Relaxed structures from a DFT study of the reaction O-H* + InMe3 → O-InMe2* + CH4 (first ligand exchange) on hydroxylated monoclinic HfO2(001), with 7.6 bridging OH per nm²

They can include metastable forms, forms that only their symmetry keeps from distorting, and reference structures, such as a clean host or a free molecule. Many lattices were held, and may come from another functional. Learned potentials proposed many of the starting structures, and made any amorphous part.

A slab (3 C, 25 H, 32 Hf, 1 In and 72 O atoms), relaxed in r2SCAN+rVV10 with the first 36 atoms held:
133
Lattice="10.179 0 0 0 10.3684 0 0 0 27.5" pbc="T T F"
H 3.292 1.962 6
H 8.381 1.962 6.001
H 3.289 7.146 6
H 8.379 7.145 6
O 3.831 1.323 6.473
O 8.92 1.323 6.473
O 3.829 6.508 6.472
O 8.919 6.507 6.472
H 0.565 0.193 6.641
H 5.654 0.192 6.641
H 0.564 5.377 6.64
H 5.653 5.374 6.643
O 4.339 3.886 6.775
O 9.429 3.885 6.775
O 4.34 9.069 6.774
O 9.429 9.069 6.774
O 1.188 0.791 7.1
O 6.277 0.791 7.099
O 1.187 5.975 7.099
O 6.276 5.973 7.1
Hf 2.993 4.966 7.691
Hf 8.083 4.966 7.691
Hf 2.994 10.15 7.691
Hf 8.083 10.15 7.691
Hf 5.069 2.405 7.925
Hf 10.159 2.406 7.924
Hf 5.069 7.59 7.924
Hf 10.158 7.59 7.924
O 1.733 3.438 8.218
O 6.823 3.437 8.218
O 1.733 8.621 8.218
O 6.823 8.621 8.218
O 3.591 1.225 9.029
O 8.681 1.225 9.029
O 3.591 6.409 9.028
O 8.681 6.409 9.028
O 4.034 3.889 9.305
O 9.123 3.888 9.306
O 4.033 9.071 9.305
O 9.123 9.072 9.305
O 0.811 1.648 9.834
O 5.9 1.648 9.831
O 0.811 6.832 9.832
O 5.899 6.832 9.834
Hf 2.465 2.772 10.196
Hf 7.553 2.773 10.197
Hf 2.464 7.955 10.197
Hf 7.554 7.955 10.195
Hf 4.698 0.214 10.649
Hf 9.785 0.217 10.652
Hf 4.697 5.401 10.654
Hf 9.786 5.4 10.652
O 1.301 4.267 10.934
O 6.389 4.268 10.936
O 1.298 9.446 10.937
O 6.39 9.445 10.936
O 3.127 1.324 11.592
O 8.217 1.328 11.594
O 3.124 6.512 11.602
O 8.216 6.512 11.596
O 3.62 3.835 11.859
O 8.709 3.839 11.863
O 3.62 9.02 11.862
O 8.712 9.018 11.863
O 0.351 0.891 12.532
O 5.446 0.892 12.523
O 0.354 6.077 12.531
O 5.439 6.079 12.539
Hf 2.055 4.95 12.804
Hf 7.145 4.949 12.812
Hf 2.054 10.134 12.804
Hf 7.145 10.13 12.807
Hf 4.29 2.395 13.257
Hf 9.368 2.399 13.264
Hf 4.281 7.589 13.272
Hf 9.366 7.579 13.266
O 0.874 3.49 13.596
O 5.961 3.489 13.597
O 0.87 8.668 13.609
O 5.947 8.688 13.614
O 2.712 1.287 14.155
O 7.791 1.278 14.161
O 2.699 6.466 14.188
O 7.796 6.466 14.167
O 3.187 3.952 14.41
O 8.261 3.951 14.424
O 3.164 9.145 14.416
O 8.257 9.13 14.417
O 10.067 1.772 15.246
O 4.989 1.761 15.252
O 10.085 6.937 15.266
O 4.972 6.968 15.265
Hf 1.674 2.742 15.506
Hf 6.761 2.761 15.529
Hf 1.664 7.956 15.518
Hf 6.76 7.954 15.539
Hf 3.736 0.219 15.782
Hf 8.828 0.214 15.773
Hf 3.77 5.378 15.756
Hf 8.82 5.398 15.789
O 0.466 4.383 16.301
O 5.608 4.45 16.253
O 0.5 9.619 16.251
O 5.569 9.597 16.325
H 1.109 5.053 16.627
H 1.131 10.285 16.634
O 2.306 1.229 16.68
O 7.479 1.295 16.707
H 6.227 5.101 16.666
O 2.351 6.411 16.743
O 7.431 6.457 16.699
H 6.194 10.212 16.766
O 2.984 3.779 16.872
O 2.93 8.986 16.931
O 8.006 3.843 16.978
O 8.024 9.018 16.954
H 8.531 3.197 17.46
H 8.509 8.445 17.562
H 3.435 8.464 17.565
H 2.834 3.703 17.822
H 0.237 8.451 18.435
H 9.596 6.856 18.462
H 4.759 7.248 18.658
In 2.089 6.48 19.045
C 0.155 7.498 18.962
H 1.208 3.807 19.123
C 4.019 7.445 19.447
H 3.957 8.527 19.594
H 2.885 3.849 19.745
C 1.932 4.388 19.703
H 9.955 7.691 19.969
H 4.435 7.015 20.362
H 1.557 4.414 20.732

A slab (3 C, 25 H, 32 Hf, 1 In and 72 O atoms), relaxed in r2SCAN+rVV10 with the first 36 atoms held:
133
Lattice="10.179 0 0 0 10.3684 0 0 0 27.5" pbc="T T F"
H 3.292 1.962 6
H 8.381 1.962 6.001
H 3.289 7.146 6
H 8.379 7.145 6
O 3.831 1.323 6.473
O 8.92 1.323 6.473
O 3.829 6.508 6.472
O 8.919 6.507 6.472
H 0.565 0.193 6.641
H 5.654 0.192 6.641
H 0.564 5.377 6.64
H 5.653 5.374 6.643
O 4.339 3.886 6.775
O 9.429 3.885 6.775
O 4.34 9.069 6.774
O 9.429 9.069 6.774
O 1.188 0.791 7.1
O 6.277 0.791 7.099
O 1.187 5.975 7.099
O 6.276 5.973 7.1
Hf 2.993 4.966 7.691
Hf 8.083 4.966 7.691
Hf 2.994 10.15 7.691
Hf 8.083 10.15 7.691
Hf 5.069 2.405 7.925
Hf 10.159 2.406 7.924
Hf 5.069 7.59 7.924
Hf 10.158 7.59 7.924
O 1.733 3.438 8.218
O 6.823 3.437 8.218
O 1.733 8.621 8.218
O 6.823 8.621 8.218
O 3.591 1.225 9.029
O 8.681 1.225 9.029
O 3.591 6.409 9.028
O 8.681 6.409 9.028
O 4.033 3.889 9.309
O 9.123 3.887 9.308
O 4.032 9.072 9.307
O 9.124 9.07 9.305
O 0.816 1.641 9.824
O 5.9 1.651 9.833
O 0.816 6.822 9.824
O 5.899 6.834 9.836
Hf 2.463 2.772 10.195
Hf 7.551 2.775 10.199
Hf 2.462 7.956 10.194
Hf 7.554 7.957 10.196
Hf 9.787 0.217 10.649
Hf 4.697 0.219 10.651
Hf 4.7 5.4 10.656
Hf 9.784 5.402 10.65
O 1.29 4.253 10.949
O 6.39 4.267 10.941
O 1.293 9.438 10.943
O 6.392 9.453 10.932
O 3.128 1.33 11.59
O 8.217 1.327 11.594
O 3.127 6.515 11.601
O 8.217 6.511 11.592
O 3.615 3.84 11.869
O 8.707 3.841 11.873
O 3.619 9.028 11.864
O 8.713 9.021 11.865
O 0.365 0.913 12.512
O 5.443 0.896 12.531
O 0.368 6.101 12.513
O 5.441 6.077 12.537
Hf 2.049 4.952 12.807
Hf 7.149 4.953 12.821
Hf 2.055 10.138 12.809
Hf 7.144 10.132 12.806
Hf 4.276 2.396 13.267
Hf 9.364 2.389 13.266
Hf 4.281 7.592 13.259
Hf 9.372 7.578 13.265
O 0.833 3.535 13.635
O 5.951 3.501 13.61
O 0.858 8.698 13.635
O 5.96 8.672 13.592
O 2.708 1.271 14.151
O 7.785 1.28 14.16
O 2.697 6.469 14.183
O 7.824 6.464 14.158
O 3.157 3.944 14.424
O 8.264 3.944 14.445
O 3.169 9.129 14.428
O 8.262 9.132 14.421
O 10.079 1.718 15.221
O 4.985 6.957 15.239
O 4.979 1.782 15.267
O 10.116 6.918 15.256
Hf 6.76 2.766 15.529
Hf 6.773 7.929 15.513
Hf 1.672 7.963 15.516
Hf 1.599 2.83 15.55
Hf 3.786 5.39 15.735
Hf 8.816 0.209 15.783
Hf 3.712 0.253 15.775
Hf 8.882 5.355 15.821
O 5.58 4.43 16.281
O 0.481 9.583 16.301
O 5.54 9.578 16.286
O 0.427 4.299 16.406
H 6.222 5.094 16.649
O 2.37 1.347 16.707
O 7.446 1.276 16.695
O 7.407 6.407 16.657
H 6.164 10.196 16.726
O 2.467 6.484 16.774
H 1.085 10.204 16.762
O 7.97 3.826 17.016
O 2.957 3.891 16.988
O 7.991 8.998 16.958
O 2.891 9.053 16.981
H 3.473 3.221 17.447
H 8.528 3.153 17.42
H 3.492 8.423 17.39
H 8.494 8.393 17.518
H 0.066 1.72 18.145
H 0.058 7.822 18.124
In 1.232 5.316 18.188
H 8.886 6.655 18.352
C 9.926 6.887 18.599
H 9.491 0.211 18.758
C 9.743 1.247 18.994
H 8.825 1.781 19.238
H 2.113 3.167 19.62
H 9.974 7.03 19.683
H 0.25 1.264 19.841
C 2.108 4.236 19.838
H 3.141 4.568 19.969
H 1.561 4.414 20.766

A slab (3 C, 25 H, 32 Hf, 1 In and 72 O atoms), relaxed in r2SCAN+rVV10 with the first 36 atoms held:
133
Lattice="10.179 0 0 0 10.3684 0 0 0 27.5" pbc="T T F"
H 3.292 1.962 6
H 8.381 1.962 6.001
H 3.289 7.146 6
H 8.379 7.145 6
O 3.831 1.323 6.473
O 8.92 1.323 6.473
O 3.829 6.508 6.472
O 8.919 6.507 6.472
H 0.565 0.193 6.641
H 5.654 0.192 6.641
H 0.564 5.377 6.64
H 5.653 5.374 6.643
O 4.339 3.886 6.775
O 9.429 3.885 6.775
O 4.34 9.069 6.774
O 9.429 9.069 6.774
O 1.188 0.791 7.1
O 6.277 0.791 7.099
O 1.187 5.975 7.099
O 6.276 5.973 7.1
Hf 2.993 4.966 7.691
Hf 8.083 4.966 7.691
Hf 2.994 10.15 7.691
Hf 8.083 10.15 7.691
Hf 5.069 2.405 7.925
Hf 10.159 2.406 7.924
Hf 5.069 7.59 7.924
Hf 10.158 7.59 7.924
O 1.733 3.438 8.218
O 6.823 3.437 8.218
O 1.733 8.621 8.218
O 6.823 8.621 8.218
O 3.591 1.225 9.029
O 8.681 1.225 9.029
O 3.591 6.409 9.028
O 8.681 6.409 9.028
O 4.033 3.887 9.305
O 9.124 3.887 9.304
O 4.035 9.073 9.305
O 9.122 9.072 9.308
O 0.809 1.649 9.833
O 5.901 1.648 9.833
O 0.811 6.832 9.831
O 5.899 6.833 9.831
Hf 2.463 2.772 10.195
Hf 7.555 2.771 10.196
Hf 2.464 7.957 10.195
Hf 7.551 7.958 10.197
Hf 4.695 5.401 10.65
Hf 9.787 5.401 10.649
Hf 4.699 0.216 10.653
Hf 9.786 0.217 10.654
O 1.299 4.265 10.935
O 6.388 4.264 10.932
O 1.301 9.451 10.931
O 6.392 9.452 10.94
O 3.129 1.329 11.595
O 8.213 1.327 11.605
O 3.126 6.511 11.594
O 8.216 6.512 11.591
O 3.617 3.838 11.863
O 8.71 3.833 11.858
O 3.623 9.02 11.861
O 8.707 9.025 11.869
O 0.354 0.894 12.529
O 5.443 0.895 12.536
O 0.351 6.079 12.528
O 5.446 6.079 12.522
Hf 2.051 4.946 12.808
Hf 7.147 4.953 12.795
Hf 2.056 10.131 12.805
Hf 7.145 10.136 12.817
Hf 4.269 2.396 13.263
Hf 9.371 2.393 13.269
Hf 4.284 7.579 13.262
Hf 9.377 7.588 13.262
O 0.857 3.494 13.605
O 5.945 3.506 13.605
O 0.871 8.679 13.594
O 5.972 8.664 13.596
O 2.694 1.277 14.162
O 7.787 1.286 14.195
O 2.708 6.461 14.16
O 7.798 6.469 14.157
O 3.162 3.944 14.423
O 8.26 3.952 14.404
O 3.175 9.129 14.417
O 8.274 9.154 14.441
O 4.974 1.775 15.248
O 5.001 6.928 15.247
O 10.079 6.961 15.243
O 10.067 1.759 15.263
Hf 1.663 2.769 15.537
Hf 6.741 2.781 15.494
Hf 1.679 7.946 15.515
Hf 6.766 7.936 15.518
Hf 3.726 0.223 15.776
Hf 8.824 0.223 15.816
Hf 3.733 5.397 15.78
Hf 8.846 5.398 15.753
O 0.51 4.445 16.274
O 5.563 4.411 16.318
O 0.468 9.57 16.277
O 5.548 9.562 16.251
O 7.341 1.244 16.721
O 2.395 1.316 16.71
H 1.126 5.066 16.721
H 6.203 5.071 16.673
O 2.383 6.483 16.704
O 7.489 6.461 16.706
H 6.149 10.183 16.717
H 1.055 10.138 16.817
O 8.058 3.784 16.86
O 2.916 3.853 16.978
O 2.89 9.043 16.969
O 7.983 9.025 16.982
H 3.416 3.204 17.481
H 3.402 8.431 17.506
H 8.492 8.389 17.492
H 7.879 3.726 17.811
H 10.095 1.403 18.115
C 9.625 0.859 18.948
H 9.901 10.172 18.882
H 4.929 0.158 19.026
In 7.47 1.243 19.023
H 6.076 3.717 19.01
H 6.101 9.19 19.072
C 5.879 10.187 19.456
C 6.886 3.295 19.615
H 7.692 4.035 19.682
H 10.102 1.261 19.846
H 5.729 10.119 20.537
H 6.491 3.191 20.631

A slab (3 C, 25 H, 32 Hf, 1 In and 72 O atoms), relaxed in r2SCAN+rVV10 with the first 36 atoms held:
133
Lattice="10.179 0 0 0 10.3684 0 0 0 27.5" pbc="T T F"
H 3.292 1.962 6
H 8.381 1.962 6.001
H 3.289 7.146 6
H 8.379 7.145 6
O 3.831 1.323 6.473
O 8.92 1.323 6.473
O 3.829 6.508 6.472
O 8.919 6.507 6.472
H 0.565 0.193 6.641
H 5.654 0.192 6.641
H 0.564 5.377 6.64
H 5.653 5.374 6.643
O 4.339 3.886 6.775
O 9.429 3.885 6.775
O 4.34 9.069 6.774
O 9.429 9.069 6.774
O 1.188 0.791 7.1
O 6.277 0.791 7.099
O 1.187 5.975 7.099
O 6.276 5.973 7.1
Hf 2.993 4.966 7.691
Hf 8.083 4.966 7.691
Hf 2.994 10.15 7.691
Hf 8.083 10.15 7.691
Hf 5.069 2.405 7.925
Hf 10.159 2.406 7.924
Hf 5.069 7.59 7.924
Hf 10.158 7.59 7.924
O 1.733 3.438 8.218
O 6.823 3.437 8.218
O 1.733 8.621 8.218
O 6.823 8.621 8.218
O 3.591 1.225 9.029
O 8.681 1.225 9.029
O 3.591 6.409 9.028
O 8.681 6.409 9.028
O 4.033 3.887 9.305
O 9.123 3.887 9.304
O 4.035 9.073 9.306
O 9.122 9.072 9.308
O 0.809 1.649 9.833
O 5.901 1.647 9.833
O 0.812 6.832 9.831
O 5.9 6.833 9.831
Hf 2.463 2.772 10.195
Hf 7.555 2.771 10.196
Hf 2.464 7.957 10.195
Hf 7.551 7.958 10.197
Hf 4.695 5.401 10.649
Hf 9.787 5.4 10.648
Hf 4.699 0.216 10.653
Hf 9.786 0.217 10.654
O 1.299 4.265 10.935
O 6.388 4.262 10.933
O 1.3 9.451 10.931
O 6.392 9.452 10.94
O 3.129 1.328 11.595
O 8.212 1.327 11.606
O 3.126 6.511 11.594
O 8.216 6.511 11.591
O 3.617 3.838 11.863
O 8.71 3.833 11.857
O 3.623 9.02 11.861
O 8.707 9.025 11.869
O 0.354 0.894 12.529
O 5.444 0.896 12.536
O 0.351 6.079 12.528
O 5.446 6.08 12.521
Hf 2.05 4.945 12.808
Hf 7.147 4.953 12.795
Hf 2.056 10.131 12.805
Hf 7.145 10.135 12.818
Hf 4.268 2.396 13.264
Hf 9.37 2.393 13.269
Hf 4.284 7.579 13.261
Hf 9.377 7.588 13.262
O 0.856 3.494 13.605
O 5.944 3.507 13.607
O 0.871 8.679 13.595
O 5.971 8.664 13.596
O 2.694 1.276 14.162
O 7.786 1.286 14.196
O 2.708 6.461 14.159
O 7.798 6.469 14.156
O 3.161 3.944 14.422
O 8.259 3.951 14.403
O 3.175 9.128 14.418
O 8.274 9.153 14.442
O 4.974 1.774 15.249
O 5.001 6.925 15.245
O 10.08 6.959 15.243
O 10.067 1.758 15.264
Hf 1.662 2.769 15.538
Hf 6.741 2.781 15.494
Hf 1.679 7.945 15.514
Hf 6.765 7.935 15.517
Hf 3.725 0.223 15.776
Hf 8.823 0.223 15.817
Hf 3.733 5.396 15.78
Hf 8.846 5.398 15.754
O 0.51 4.444 16.276
O 5.562 4.409 16.323
O 0.466 9.567 16.276
O 5.545 9.559 16.251
O 7.345 1.248 16.724
O 2.396 1.316 16.71
H 1.127 5.066 16.722
H 6.203 5.069 16.675
O 2.385 6.482 16.705
O 7.489 6.461 16.706
H 6.143 10.171 16.731
H 1.051 10.13 16.822
O 8.059 3.785 16.859
O 2.916 3.852 16.978
O 2.887 9.043 16.97
O 7.977 9.026 16.983
H 3.42 3.2 17.473
H 3.396 8.431 17.508
H 8.485 8.39 17.494
H 7.887 3.717 17.81
H 10.116 1.33 18.13
H 9.877 10.103 18.894
H 4.913 0.211 18.993
C 9.623 0.795 18.956
In 7.476 1.232 19.019
H 6.121 3.731 19.047
H 6.045 9.21 19.075
C 5.845 10.218 19.444
C 6.941 3.291 19.626
H 7.76 4.019 19.681
H 10.098 1.191 19.858
H 5.673 10.167 20.523
H 6.572 3.183 20.651

A slab (3 C, 25 H, 32 Hf, 1 In and 72 O atoms), relaxed in r2SCAN+rVV10 with the first 36 atoms held:
133
Lattice="10.179 0 0 0 10.3684 0 0 0 27.5" pbc="T T F"
H 3.292 1.962 6
H 8.381 1.962 6.001
H 3.289 7.146 6
H 8.379 7.145 6
O 3.831 1.323 6.473
O 8.92 1.323 6.473
O 3.829 6.508 6.472
O 8.919 6.507 6.472
H 0.565 0.193 6.641
H 5.654 0.192 6.641
H 0.564 5.377 6.64
H 5.653 5.374 6.643
O 4.339 3.886 6.775
O 9.429 3.885 6.775
O 4.34 9.069 6.774
O 9.429 9.069 6.774
O 1.188 0.791 7.1
O 6.277 0.791 7.099
O 1.187 5.975 7.099
O 6.276 5.973 7.1
Hf 2.993 4.966 7.691
Hf 8.083 4.966 7.691
Hf 2.994 10.15 7.691
Hf 8.083 10.15 7.691
Hf 5.069 2.405 7.925
Hf 10.159 2.406 7.924
Hf 5.069 7.59 7.924
Hf 10.158 7.59 7.924
O 1.733 3.438 8.218
O 6.823 3.437 8.218
O 1.733 8.621 8.218
O 6.823 8.621 8.218
O 3.591 1.225 9.029
O 8.681 1.225 9.029
O 3.591 6.409 9.028
O 8.681 6.409 9.028
O 4.033 3.887 9.305
O 9.123 3.888 9.304
O 4.035 9.072 9.305
O 9.122 9.072 9.308
O 0.809 1.649 9.833
O 5.901 1.648 9.833
O 0.811 6.832 9.831
O 5.899 6.834 9.832
Hf 2.463 2.772 10.195
Hf 7.555 2.771 10.196
Hf 2.464 7.957 10.195
Hf 7.551 7.958 10.197
Hf 4.695 5.401 10.65
Hf 9.786 5.401 10.649
Hf 4.699 0.216 10.653
Hf 9.786 0.217 10.654
O 1.299 4.265 10.935
O 6.389 4.265 10.931
O 1.3 9.45 10.931
O 6.392 9.453 10.94
O 3.129 1.329 11.595
O 8.212 1.327 11.605
O 3.126 6.512 11.594
O 8.216 6.512 11.592
O 3.617 3.838 11.862
O 8.71 3.833 11.858
O 3.623 9.02 11.861
O 8.708 9.024 11.869
O 0.354 0.894 12.528
O 5.443 0.893 12.536
O 0.351 6.08 12.529
O 5.445 6.077 12.524
Hf 2.051 4.946 12.809
Hf 7.147 4.953 12.796
Hf 2.056 10.131 12.805
Hf 7.145 10.136 12.817
Hf 4.268 2.396 13.262
Hf 9.371 2.394 13.269
Hf 4.284 7.58 13.262
Hf 9.376 7.588 13.263
O 0.857 3.494 13.605
O 5.948 3.5 13.601
O 0.87 8.679 13.596
O 5.973 8.663 13.596
O 2.694 1.276 14.161
O 7.789 1.286 14.195
O 2.708 6.461 14.16
O 7.798 6.469 14.158
O 3.162 3.944 14.42
O 8.261 3.951 14.404
O 3.174 9.129 14.417
O 8.273 9.154 14.442
O 4.973 1.774 15.246
O 4.999 6.932 15.25
O 10.078 6.961 15.248
O 10.067 1.758 15.263
Hf 1.663 2.766 15.536
Hf 6.741 2.778 15.493
Hf 1.679 7.946 15.518
Hf 6.765 7.936 15.52
Hf 3.727 0.221 15.775
Hf 8.825 0.222 15.817
Hf 3.733 5.397 15.78
Hf 8.845 5.396 15.755
O 0.508 4.441 16.276
O 5.565 4.415 16.305
O 0.472 9.575 16.279
O 5.55 9.564 16.255
O 7.332 1.234 16.72
O 2.394 1.311 16.709
H 1.125 5.058 16.728
H 6.204 5.075 16.662
O 2.385 6.483 16.705
O 7.486 6.457 16.707
H 6.157 10.201 16.695
H 1.062 10.157 16.802
O 8.056 3.779 16.862
O 2.917 3.85 16.973
O 2.896 9.041 16.97
O 7.991 9.021 16.982
H 3.405 3.204 17.493
H 3.413 8.424 17.495
H 8.499 8.383 17.491
H 7.864 3.728 17.81
H 10.031 1.563 18.122
H 9.894 10.272 18.775
C 9.601 0.946 18.925
H 5.906 3.618 18.893
In 7.438 1.255 19.031
H 4.941 0.078 19.125
H 6.163 9.155 19.106
C 6.717 3.281 19.548
C 5.919 10.138 19.512
H 7.455 4.089 19.623
H 10.095 1.282 19.841
H 6.286 3.176 20.549
H 5.821 10.051 20.598

A slab (3 C, 25 H, 32 Hf, 1 In and 72 O atoms), relaxed in r2SCAN+rVV10 with the first 36 atoms held:
133
Lattice="10.179 0 0 0 10.3684 0 0 0 27.5" pbc="T T F"
H 3.292 1.962 6
H 8.381 1.962 6.001
H 3.289 7.146 6
H 8.379 7.145 6
O 3.831 1.323 6.473
O 8.92 1.324 6.473
O 3.829 6.508 6.472
O 8.919 6.507 6.472
H 0.565 0.193 6.641
H 5.654 0.192 6.641
H 0.564 5.377 6.64
H 5.653 5.374 6.643
O 4.339 3.886 6.775
O 9.429 3.885 6.775
O 4.34 9.07 6.774
O 9.429 9.07 6.774
O 1.188 0.791 7.1
O 6.277 0.791 7.099
O 1.187 5.975 7.099
O 6.276 5.973 7.1
Hf 2.993 4.966 7.691
Hf 8.083 4.966 7.691
Hf 2.994 10.15 7.691
Hf 8.083 10.15 7.691
Hf 5.069 2.406 7.925
Hf 10.158 2.406 7.924
Hf 5.069 7.59 7.924
Hf 10.158 7.59 7.924
O 1.733 3.438 8.218
O 6.823 3.437 8.218
O 1.733 8.621 8.218
O 6.823 8.621 8.218
O 3.591 1.225 9.029
O 8.681 1.225 9.029
O 3.592 6.409 9.028
O 8.681 6.409 9.028
O 4.032 3.888 9.308
O 9.125 3.888 9.306
O 4.034 9.071 9.303
O 9.123 9.071 9.305
O 0.81 1.649 9.832
O 5.9 1.649 9.832
O 0.812 6.831 9.833
O 5.899 6.833 9.834
Hf 2.461 2.774 10.197
Hf 7.555 2.773 10.195
Hf 2.466 7.955 10.196
Hf 7.553 7.956 10.195
Hf 4.697 0.216 10.649
Hf 9.784 0.217 10.65
Hf 4.696 5.401 10.654
Hf 9.789 5.4 10.653
O 1.302 4.268 10.941
O 6.391 4.268 10.93
O 1.299 9.446 10.933
O 6.389 9.449 10.934
O 3.127 1.327 11.592
O 8.216 1.327 11.594
O 3.123 6.51 11.606
O 8.219 6.512 11.595
O 3.618 3.84 11.869
O 8.713 3.836 11.861
O 3.621 9.016 11.857
O 8.706 9.022 11.863
O 0.356 0.894 12.522
O 5.44 0.893 12.528
O 0.354 6.079 12.536
O 5.443 6.076 12.53
Hf 7.145 4.946 12.805
Hf 2.056 4.951 12.819
Hf 2.058 10.136 12.796
Hf 7.14 10.129 12.808
Hf 4.286 2.402 13.262
Hf 9.374 2.394 13.261
Hf 4.281 7.577 13.27
Hf 9.357 7.578 13.264
O 0.882 3.479 13.597
O 5.961 3.491 13.591
O 0.854 8.689 13.607
O 5.946 8.677 13.605
O 2.708 1.283 14.157
O 7.798 1.275 14.158
O 2.698 6.469 14.197
O 7.782 6.459 14.162
O 8.264 3.942 14.416
O 3.185 3.969 14.442
O 3.17 9.134 14.403
O 8.251 9.126 14.423
O 10.09 1.744 15.248
O 4.99 1.773 15.242
O 10.063 6.956 15.247
O 4.977 6.943 15.265
Hf 1.676 2.751 15.519
Hf 6.769 2.758 15.512
Hf 1.651 7.963 15.493
Hf 6.752 7.953 15.539
Hf 3.756 0.212 15.754
Hf 8.824 0.21 15.78
Hf 3.735 5.406 15.819
Hf 8.814 5.405 15.776
O 0.457 4.378 16.255
O 5.56 4.382 16.269
O 0.474 9.592 16.321
O 5.6 9.629 16.277
O 2.398 1.273 16.707
O 7.473 1.296 16.703
H 1.064 5.01 16.701
O 2.244 6.421 16.724
O 7.489 6.502 16.711
H 1.114 10.253 16.674
H 6.218 10.254 16.717
H 6.143 4.941 16.821
O 2.971 8.961 16.858
O 2.894 3.837 16.981
O 7.977 3.856 16.969
O 8.006 9.037 16.98
H 3.399 3.203 17.498
H 8.49 3.24 17.501
H 8.511 8.383 17.471
H 2.801 8.893 17.809
H 5.039 6.502 18.087
H 4.824 4.924 18.892
C 4.554 5.982 18.928
In 2.4 6.388 19.021
H 1.021 8.867 19.024
H 1.068 3.952 19.124
H 10.054 5.268 19.107
C 0.841 4.946 19.511
C 1.837 8.443 19.62
H 2.648 9.179 19.676
H 5.032 6.407 19.816
H 0.727 4.882 20.597
H 1.455 8.342 20.641

A slab (2 C, 21 H, 32 Hf, 1 In and 72 O atoms), relaxed in r2SCAN+rVV10 with the first 36 atoms held:
128
Lattice="10.179 0 0 0 10.3684 0 0 0 27.5" pbc="T T F"
H 3.292 1.962 6
H 8.381 1.962 6.001
H 3.289 7.146 6
H 8.379 7.145 6
O 3.831 1.323 6.473
O 8.92 1.323 6.473
O 3.829 6.508 6.472
O 8.919 6.507 6.472
H 0.565 0.193 6.641
H 5.654 0.192 6.641
H 0.564 5.377 6.64
H 5.653 5.374 6.643
O 4.339 3.886 6.775
O 9.429 3.885 6.775
O 4.34 9.069 6.774
O 9.429 9.069 6.774
O 1.188 0.791 7.1
O 6.277 0.791 7.099
O 1.187 5.975 7.099
O 6.276 5.973 7.1
Hf 2.993 4.966 7.691
Hf 8.083 4.966 7.691
Hf 2.994 10.15 7.691
Hf 8.083 10.15 7.691
Hf 5.069 2.405 7.925
Hf 10.159 2.406 7.924
Hf 5.069 7.59 7.924
Hf 10.158 7.59 7.924
O 1.733 3.438 8.218
O 6.823 3.437 8.218
O 1.733 8.621 8.218
O 6.823 8.621 8.218
O 3.591 1.225 9.029
O 8.681 1.225 9.029
O 3.591 6.409 9.028
O 8.681 6.409 9.028
O 4.032 3.888 9.307
O 9.124 3.886 9.305
O 4.032 9.072 9.309
O 9.122 9.071 9.308
O 0.816 1.638 9.825
O 5.899 1.648 9.835
O 0.816 6.824 9.823
O 5.9 6.835 9.832
Hf 2.462 2.771 10.195
Hf 7.554 2.772 10.196
Hf 2.463 7.955 10.196
Hf 7.551 7.959 10.199
Hf 9.787 5.401 10.649
Hf 4.699 0.216 10.657
Hf 9.784 0.217 10.651
Hf 4.696 5.403 10.65
O 1.292 4.252 10.944
O 6.39 4.267 10.931
O 1.291 9.437 10.949
O 6.389 9.45 10.942
O 3.127 1.33 11.602
O 8.218 1.326 11.592
O 3.128 6.513 11.59
O 8.218 6.511 11.594
O 3.618 3.843 11.864
O 8.712 3.836 11.862
O 3.616 9.023 11.871
O 8.707 9.024 11.873
O 0.369 0.916 12.514
O 5.441 0.893 12.537
O 0.366 6.096 12.511
O 5.443 6.081 12.53
Hf 7.141 4.945 12.804
Hf 2.055 4.954 12.811
Hf 2.049 10.135 12.809
Hf 7.148 10.134 12.822
Hf 4.277 2.406 13.26
Hf 9.373 2.394 13.264
Hf 4.279 7.58 13.269
Hf 9.364 7.571 13.265
O 0.856 3.517 13.639
O 5.954 3.489 13.592
O 0.834 8.716 13.633
O 5.952 8.685 13.614
O 2.694 1.285 14.187
O 7.825 1.276 14.157
O 2.714 6.454 14.152
O 7.782 6.46 14.16
O 3.167 3.944 14.431
O 8.257 3.941 14.412
O 3.157 9.128 14.426
O 8.265 9.125 14.447
O 4.984 1.768 15.236
O 10.084 6.896 15.213
O 10.113 1.739 15.257
O 4.986 6.962 15.274
Hf 6.773 2.74 15.51
Hf 1.671 2.778 15.522
Hf 6.766 7.95 15.536
Hf 1.597 8.013 15.551
Hf 3.784 0.204 15.739
Hf 8.882 0.173 15.819
Hf 3.713 5.436 15.777
Hf 8.821 5.385 15.77
O 0.482 4.408 16.312
O 5.542 4.388 16.288
O 5.582 9.614 16.281
O 0.425 9.484 16.395
H 6.223 10.28 16.646
O 7.404 1.222 16.656
H 1.095 5.041 16.747
O 2.364 6.524 16.707
O 7.492 6.477 16.708
O 2.464 1.295 16.779
H 6.163 4.982 16.757
O 7.991 3.813 16.948
O 2.894 3.865 16.982
O 7.968 9.022 17.021
O 2.959 9.07 16.989
H 3.494 3.235 17.394
H 8.518 8.341 17.42
H 8.481 3.225 17.534
H 3.471 8.4 17.453
H 0.038 2.631 18.095
In 1.218 0.118 18.191
H 8.884 1.454 18.373
C 9.926 1.702 18.595
H 1.914 8.231 19.536
H 9.995 1.868 19.674
C 1.999 9.287 19.805
H 3.056 9.519 19.958
H 1.46 9.468 20.736
